Relaxed structures from a DFT study of the reaction SiH4(g) → SiH3* + H* (dissociative adsorption) at two neighbouring rebonded atoms at a step's foot (bare Si and bare Si) on otherwise H-covered Si(001)-2×1 with rebonded SB steps

They can include metastable forms and reference structures, such as a clean host or a free molecule. Learned potentials proposed many of the starting structures, and made any amorphous part.

A slab (H94Si205), relaxed in r2SCAN+rVV10 with the first 128 atoms held:
299
Lattice="15.3748 0 0 0 30.7495 0 0 0 25" pbc="T T F"
H 1.922 0.789 6
H 5.766 0.789 6
H 9.609 0.789 6
H 13.453 0.789 6
H 1.922 3.055 6
H 5.766 3.055 6
H 9.609 3.055 6
H 13.453 3.055 6
H 1.922 4.633 6
H 5.766 4.633 6
H 9.609 4.633 6
H 13.453 4.633 6
H 1.922 6.899 6
H 5.766 6.899 6
H 9.609 6.899 6
H 13.453 6.899 6
H 1.922 8.476 6
H 5.766 8.476 6
H 9.609 8.476 6
H 13.453 8.476 6
H 1.922 10.742 6
H 5.766 10.742 6
H 9.609 10.742 6
H 13.453 10.742 6
H 1.922 12.32 6
H 5.766 12.32 6
H 9.609 12.32 6
H 13.453 12.32 6
H 1.922 14.586 6
H 5.766 14.586 6
H 9.609 14.586 6
H 13.453 14.586 6
H 1.922 16.164 6
H 5.766 16.164 6
H 9.609 16.164 6
H 13.453 16.164 6
H 1.922 18.43 6
H 5.766 18.43 6
H 9.609 18.43 6
H 13.453 18.43 6
H 1.922 20.007 6
H 5.766 20.007 6
H 9.609 20.007 6
H 13.453 20.007 6
H 1.922 22.273 6
H 5.766 22.273 6
H 9.609 22.273 6
H 13.453 22.273 6
H 1.922 23.851 6
H 5.766 23.851 6
H 9.609 23.851 6
H 13.453 23.851 6
H 1.922 26.117 6
H 5.766 26.117 6
H 9.609 26.117 6
H 13.453 26.117 6
H 1.922 27.695 6
H 5.766 27.695 6
H 9.609 27.695 6
H 13.453 27.695 6
H 1.922 29.961 6
H 5.766 29.961 6
H 9.609 29.961 6
H 13.453 29.961 6
Si 1.922 1.922 6.968
Si 5.766 1.922 6.968
Si 9.609 1.922 6.968
Si 13.453 1.922 6.968
Si 1.922 5.766 6.968
Si 5.766 5.766 6.968
Si 9.609 5.766 6.968
Si 13.453 5.766 6.968
Si 1.922 9.609 6.968
Si 5.766 9.609 6.968
Si 9.609 9.609 6.968
Si 13.453 9.609 6.968
Si 1.922 13.453 6.968
Si 5.766 13.453 6.968
Si 9.609 13.453 6.968
Si 13.453 13.453 6.968
Si 1.922 17.297 6.968
Si 5.766 17.297 6.968
Si 9.609 17.297 6.968
Si 13.453 17.297 6.968
Si 1.922 21.14 6.968
Si 5.766 21.14 6.968
Si 9.609 21.14 6.968
Si 13.453 21.14 6.968
Si 1.922 24.984 6.968
Si 5.766 24.984 6.968
Si 9.609 24.984 6.968
Si 13.453 24.984 6.968
Si 1.922 28.828 6.968
Si 5.766 28.828 6.968
Si 9.609 28.828 6.968
Si 13.453 28.828 6.968
Si 0 1.922 8.327
Si 3.844 1.922 8.327
Si 7.687 1.922 8.327
Si 11.531 1.922 8.327
Si 0 5.766 8.327
Si 3.844 5.766 8.327
Si 7.687 5.766 8.327
Si 11.531 5.766 8.327
Si 0 9.609 8.327
Si 3.844 9.609 8.327
Si 7.687 9.609 8.327
Si 11.531 9.609 8.327
Si 0 13.453 8.327
Si 3.844 13.453 8.327
Si 7.687 13.453 8.327
Si 11.531 13.453 8.327
Si 0 17.297 8.327
Si 3.844 17.297 8.327
Si 7.687 17.297 8.327
Si 11.531 17.297 8.327
Si 0 21.14 8.327
Si 3.844 21.14 8.327
Si 7.687 21.14 8.327
Si 11.531 21.14 8.327
Si 0 24.984 8.327
Si 3.844 24.984 8.327
Si 7.687 24.984 8.327
Si 11.531 24.984 8.327
Si 0 28.828 8.327
Si 3.844 28.828 8.327
Si 7.687 28.828 8.327
Si 11.531 28.828 8.327
Si 0.002 3.844 9.63
Si 3.845 3.844 9.629
Si 7.686 3.844 9.629
Si 11.529 3.844 9.63
Si 3.876 11.526 9.62
Si 7.655 11.526 9.616
Si 11.541 11.528 9.613
Si 15.362 11.522 9.619
Si 3.863 26.911 9.615
Si 7.668 26.911 9.615
Si 11.551 26.911 9.616
Si 15.355 26.911 9.616
Si 3.874 15.379 9.669
Si 7.658 15.382 9.668
Si 11.554 15.38 9.667
Si 15.356 15.381 9.667
Si 3.877 19.218 9.71
Si 7.654 19.218 9.71
Si 11.563 19.218 9.711
Si 15.343 19.218 9.711
Si 3.869 23.056 9.668
Si 7.662 23.057 9.668
Si 11.556 23.056 9.669
Si 15.35 23.056 9.669
Si 0.006 7.717 9.791
Si 3.856 7.72 9.8
Si 7.674 7.715 9.792
Si 11.525 7.718 9.792
Si 3.846 30.719 9.794
Si 7.685 30.719 9.794
Si 11.533 30.719 9.795
Si 15.373 30.719 9.795
Si 1.923 3.844 10.944
Si 5.766 3.847 10.946
Si 9.607 3.845 10.944
Si 13.453 3.84 10.942
Si 1.931 11.495 10.87
Si 9.601 11.507 10.867
Si 9.605 15.387 10.948
Si 1.922 26.94 10.869
Si 9.609 26.94 10.869
Si 5.771 11.561 10.981
Si 13.443 11.585 10.956
Si 1.927 15.379 10.953
Si 1.923 19.218 11.006
Si 9.608 19.22 11.006
Si 1.922 23.056 10.953
Si 9.609 23.057 10.953
Si 5.766 26.857 10.958
Si 13.453 26.857 10.958
Si 5.768 15.414 11.081
Si 13.456 15.438 11.063
Si 5.766 23.008 11.073
Si 13.453 23.009 11.073
Si 1.926 7.758 11.234
Si 9.599 7.759 11.223
Si 13.453 7.756 11.228
Si 5.765 19.216 11.174
Si 13.453 19.219 11.174
Si 1.922 30.679 11.234
Si 5.766 30.66 11.245
Si 9.609 30.68 11.234
Si 13.453 30.659 11.245
Si 5.769 7.804 11.265
Si 1.937 13.392 12.163
Si 9.569 13.405 12.157
Si 1.922 25.043 12.161
Si 9.609 25.044 12.161
Si 13.472 13.481 12.328
Si 1.925 17.268 12.304
Si 9.604 17.271 12.304
Si 1.922 21.167 12.304
Si 9.608 21.169 12.304
Si 5.766 24.966 12.337
Si 13.453 24.966 12.338
Si 1.923 2.01 12.428
Si 5.766 2.005 12.425
Si 9.607 2.011 12.428
Si 13.453 2.003 12.428
Si 1.925 5.678 12.428
Si 5.767 5.693 12.421
Si 9.603 5.682 12.425
Si 13.454 5.676 12.428
Si 5.79 13.457 12.351
Si 1.94 9.848 12.528
Si 9.444 9.839 12.513
Si 1.922 28.588 12.525
Si 9.609 28.589 12.525
Si 13.487 9.846 12.555
Si 5.854 9.892 12.609
Si 5.768 17.268 12.553
Si 13.455 17.273 12.557
Si 5.766 21.163 12.554
Si 13.453 21.165 12.556
Si 5.765 28.558 12.559
Si 13.453 28.557 12.56
Si 11.438 10.71 13.413
Si 11.464 13.2 13.519
Si 0 2.637 13.642
Si 3.847 2.64 13.641
Si 7.685 2.641 13.642
Si 11.531 2.64 13.641
Si 0.002 5.047 13.641
Si 3.85 5.051 13.64
Si 7.682 5.052 13.642
Si 11.527 5.052 13.637
Si 0.073 13.142 13.567
Si 3.796 13.121 13.569
Si 7.755 13.065 13.603
Si 0.063 25.303 13.567
Si 3.782 25.303 13.567
Si 7.75 25.303 13.567
Si 11.469 25.303 13.567
Si 0.041 10.649 13.739
Si 3.854 10.616 13.736
Si 0.024 27.802 13.736
Si 3.82 27.802 13.736
Si 7.711 27.802 13.736
Si 11.507 27.802 13.736
Si 0.119 17.182 13.803
Si 3.732 17.178 13.803
Si 7.801 17.176 13.807
Si 11.414 17.188 13.8
Si 0.116 21.256 13.804
Si 3.729 21.255 13.803
Si 7.802 21.256 13.804
Si 11.415 21.258 13.803
Si 7.725 10.516 14.06
Si 8.373 15.045 14.884
Si 0.721 15.072 14.903
Si 3.142 15.06 14.897
Si 10.792 15.085 14.905
Si 0.712 23.369 14.9
Si 3.133 23.369 14.9
Si 8.398 23.37 14.9
Si 10.819 23.37 14.901
H -0.001 2.112 15.04
H 3.845 2.113 15.039
H 7.687 2.112 15.039
H 11.531 2.118 15.04
H 3.845 5.576 15.038
H 7.688 5.577 15.04
H 11.53 5.58 15.035
H 15.373 5.575 15.039
Si 0.717 19.219 14.981
Si 3.132 19.216 14.979
Si 8.398 19.217 14.979
Si 10.813 19.222 14.982
H 0.029 10.149 15.146
H 11.065 10.099 15.104
H 0.04 28.293 15.146
H 3.804 28.293 15.146
H 7.727 28.294 15.146
H 11.492 28.293 15.146
H 3.796 10.143 15.152
H 9.884 11.928 16.262
H 11.306 15.044 16.308
H 0.231 15.066 16.315
H 3.619 15.069 16.313
H 7.917 15.071 16.308
H 0.228 23.369 16.314
H 3.617 23.369 16.313
H 7.914 23.37 16.314
H 11.303 23.369 16.314
H 0.223 19.218 16.39
H 3.624 19.218 16.39
H 7.908 19.221 16.391
H 11.309 19.219 16.391
Si 10.831 10.817 16.466
H 12.181 11.299 16.835
H 10.344 9.777 17.397

A slab (H94Si205), relaxed in r2SCAN+rVV10 with the first 128 atoms held:
299
Lattice="15.3748 0 0 0 30.7495 0 0 0 25" pbc="T T F"
H 1.922 0.789 6
H 5.766 0.789 6
H 9.609 0.789 6
H 13.453 0.789 6
H 1.922 3.055 6
H 5.766 3.055 6
H 9.609 3.055 6
H 13.453 3.055 6
H 1.922 4.633 6
H 5.766 4.633 6
H 9.609 4.633 6
H 13.453 4.633 6
H 1.922 6.899 6
H 5.766 6.899 6
H 9.609 6.899 6
H 13.453 6.899 6
H 1.922 8.476 6
H 5.766 8.476 6
H 9.609 8.476 6
H 13.453 8.476 6
H 1.922 10.742 6
H 5.766 10.742 6
H 9.609 10.742 6
H 13.453 10.742 6
H 1.922 12.32 6
H 5.766 12.32 6
H 9.609 12.32 6
H 13.453 12.32 6
H 1.922 14.586 6
H 5.766 14.586 6
H 9.609 14.586 6
H 13.453 14.586 6
H 1.922 16.164 6
H 5.766 16.164 6
H 9.609 16.164 6
H 13.453 16.164 6
H 1.922 18.43 6
H 5.766 18.43 6
H 9.609 18.43 6
H 13.453 18.43 6
H 1.922 20.007 6
H 5.766 20.007 6
H 9.609 20.007 6
H 13.453 20.007 6
H 1.922 22.273 6
H 5.766 22.273 6
H 9.609 22.273 6
H 13.453 22.273 6
H 1.922 23.851 6
H 5.766 23.851 6
H 9.609 23.851 6
H 13.453 23.851 6
H 1.922 26.117 6
H 5.766 26.117 6
H 9.609 26.117 6
H 13.453 26.117 6
H 1.922 27.695 6
H 5.766 27.695 6
H 9.609 27.695 6
H 13.453 27.695 6
H 1.922 29.961 6
H 5.766 29.961 6
H 9.609 29.961 6
H 13.453 29.961 6
Si 1.922 1.922 6.968
Si 5.766 1.922 6.968
Si 9.609 1.922 6.968
Si 13.453 1.922 6.968
Si 1.922 5.766 6.968
Si 5.766 5.766 6.968
Si 9.609 5.766 6.968
Si 13.453 5.766 6.968
Si 1.922 9.609 6.968
Si 5.766 9.609 6.968
Si 9.609 9.609 6.968
Si 13.453 9.609 6.968
Si 1.922 13.453 6.968
Si 5.766 13.453 6.968
Si 9.609 13.453 6.968
Si 13.453 13.453 6.968
Si 1.922 17.297 6.968
Si 5.766 17.297 6.968
Si 9.609 17.297 6.968
Si 13.453 17.297 6.968
Si 1.922 21.14 6.968
Si 5.766 21.14 6.968
Si 9.609 21.14 6.968
Si 13.453 21.14 6.968
Si 1.922 24.984 6.968
Si 5.766 24.984 6.968
Si 9.609 24.984 6.968
Si 13.453 24.984 6.968
Si 1.922 28.828 6.968
Si 5.766 28.828 6.968
Si 9.609 28.828 6.968
Si 13.453 28.828 6.968
Si 0 1.922 8.327
Si 3.844 1.922 8.327
Si 7.687 1.922 8.327
Si 11.531 1.922 8.327
Si 0 5.766 8.327
Si 3.844 5.766 8.327
Si 7.687 5.766 8.327
Si 11.531 5.766 8.327
Si 0 9.609 8.327
Si 3.844 9.609 8.327
Si 7.687 9.609 8.327
Si 11.531 9.609 8.327
Si 0 13.453 8.327
Si 3.844 13.453 8.327
Si 7.687 13.453 8.327
Si 11.531 13.453 8.327
Si 0 17.297 8.327
Si 3.844 17.297 8.327
Si 7.687 17.297 8.327
Si 11.531 17.297 8.327
Si 0 21.14 8.327
Si 3.844 21.14 8.327
Si 7.687 21.14 8.327
Si 11.531 21.14 8.327
Si 0 24.984 8.327
Si 3.844 24.984 8.327
Si 7.687 24.984 8.327
Si 11.531 24.984 8.327
Si 0 28.828 8.327
Si 3.844 28.828 8.327
Si 7.687 28.828 8.327
Si 11.531 28.828 8.327
Si 0 3.844 9.63
Si 3.844 3.844 9.63
Si 7.688 3.844 9.63
Si 11.531 3.844 9.63
Si 3.862 11.527 9.614
Si 7.669 11.525 9.62
Si 11.548 11.525 9.62
Si 15.356 11.527 9.614
Si 3.863 26.911 9.616
Si 7.668 26.911 9.616
Si 11.551 26.911 9.616
Si 15.355 26.911 9.616
Si 3.868 15.381 9.668
Si 7.661 15.381 9.668
Si 11.557 15.381 9.668
Si 15.351 15.381 9.667
Si 3.876 19.218 9.711
Si 7.654 19.219 9.71
Si 11.564 19.219 9.711
Si 15.342 19.218 9.711
Si 3.868 23.057 9.669
Si 7.662 23.057 9.669
Si 11.556 23.057 9.669
Si 15.35 23.057 9.669
Si -0.001 7.717 9.794
Si 3.845 7.717 9.794
Si 7.686 7.717 9.794
Si 11.533 7.717 9.794
Si -0.001 30.718 9.794
Si 3.846 30.719 9.794
Si 7.685 30.718 9.794
Si 11.533 30.719 9.794
Si 1.922 3.843 10.944
Si 5.766 3.843 10.945
Si 9.61 3.844 10.946
Si 13.453 3.842 10.945
Si 1.921 11.497 10.867
Si 9.608 11.496 10.885
Si 9.609 15.388 10.95
Si 1.922 26.94 10.869
Si 9.609 26.94 10.869
Si 5.766 11.58 10.957
Si 13.452 11.579 10.957
Si 1.922 15.38 10.953
Si 1.922 19.218 11.006
Si 9.609 19.221 11.005
Si 1.922 23.056 10.953
Si 9.609 23.057 10.952
Si 5.766 26.857 10.958
Si 13.453 26.857 10.958
Si 5.764 15.43 11.072
Si 13.455 15.43 11.071
Si 5.765 23.009 11.072
Si 13.453 23.009 11.073
Si 1.922 7.757 11.234
Si 5.765 7.774 11.242
Si 9.611 7.751 11.235
Si 13.453 7.773 11.243
Si 5.765 19.219 11.174
Si 13.453 19.219 11.174
Si 1.922 30.679 11.234
Si 5.765 30.659 11.245
Si 9.609 30.678 11.233
Si 13.454 30.657 11.243
Si 1.922 13.392 12.16
Si 9.608 13.404 12.159
Si 1.922 25.043 12.161
Si 9.609 25.044 12.161
Si 5.759 13.472 12.336
Si 13.46 13.472 12.335
Si 1.922 17.269 12.304
Si 9.609 17.273 12.304
Si 1.922 21.168 12.304
Si 9.609 21.169 12.304
Si 5.766 24.967 12.338
Si 13.453 24.966 12.338
Si 1.922 2.009 12.428
Si 5.766 2.002 12.426
Si 9.608 2.007 12.427
Si 13.455 2 12.424
Si 1.922 5.677 12.429
Si 5.767 5.683 12.427
Si 9.611 5.675 12.436
Si 13.453 5.681 12.429
Si 1.921 9.848 12.523
Si 9.609 9.829 12.537
Si 1.922 28.588 12.525
Si 9.609 28.588 12.525
Si 5.761 9.871 12.553
Si 13.457 9.87 12.554
Si 5.765 17.273 12.556
Si 13.454 17.273 12.556
Si 5.765 21.165 12.556
Si 13.453 21.165 12.556
Si 5.765 28.557 12.559
Si 13.453 28.557 12.559
Si -0.001 2.636 13.641
Si 3.846 2.637 13.641
Si 7.686 2.636 13.642
Si 11.534 2.628 13.638
Si -0.001 5.047 13.643
Si 3.846 5.048 13.642
Si 7.686 5.047 13.646
Si 11.535 5.037 13.644
Si 0.064 13.131 13.568
Si 3.779 13.131 13.568
Si 7.747 13.151 13.559
Si 11.471 13.154 13.557
Si 0.062 25.303 13.567
Si 3.781 25.303 13.567
Si 7.75 25.304 13.567
Si 11.469 25.304 13.567
Si 0.024 10.632 13.736
Si 3.819 10.632 13.734
Si 7.706 10.649 13.694
Si 11.512 10.655 13.686
Si 0.024 27.802 13.736
Si 3.82 27.802 13.736
Si 7.711 27.802 13.736
Si 11.507 27.802 13.736
Si 0.116 17.18 13.804
Si 3.728 17.18 13.804
Si 7.802 17.185 13.804
Si 11.416 17.185 13.804
Si 0.116 21.256 13.804
Si 3.728 21.256 13.804
Si 7.803 21.258 13.803
Si 11.416 21.258 13.803
H 9.802 7.777 14.776
Si 0.711 15.066 14.901
Si 3.132 15.066 14.901
Si 8.398 15.074 14.903
Si 10.819 15.075 14.903
Si 0.712 23.369 14.9
Si 3.132 23.369 14.9
Si 8.399 23.371 14.901
Si 10.819 23.371 14.9
H -0.001 2.109 15.039
H 3.845 2.111 15.039
H 7.687 2.108 15.039
H 11.533 2.102 15.036
H 11.54 5.542 15.049
H 0 5.573 15.041
H 3.845 5.574 15.04
H 7.684 5.57 15.044
Si 0.714 19.218 14.981
Si 3.129 19.218 14.981
Si 8.402 19.222 14.981
Si 10.816 19.222 14.981
H 0.038 10.14 15.145
H 3.804 10.14 15.143
H 0.039 28.293 15.146
H 3.804 28.293 15.146
H 7.727 28.293 15.146
H 11.492 28.294 15.145
Si 10.229 8.238 16.122
H 11.709 8.229 16.204
H 0.227 15.067 16.314
H 3.616 15.067 16.314
H 7.911 15.072 16.315
H 11.307 15.071 16.315
H 0.227 23.369 16.314
H 3.616 23.369 16.314
H 7.914 23.37 16.314
H 11.304 23.37 16.314
H 9.707 9.607 16.354
H 0.221 19.218 16.391
H 3.622 19.219 16.391
H 7.908 19.221 16.391
H 11.31 19.221 16.39
H 9.673 7.313 17.142
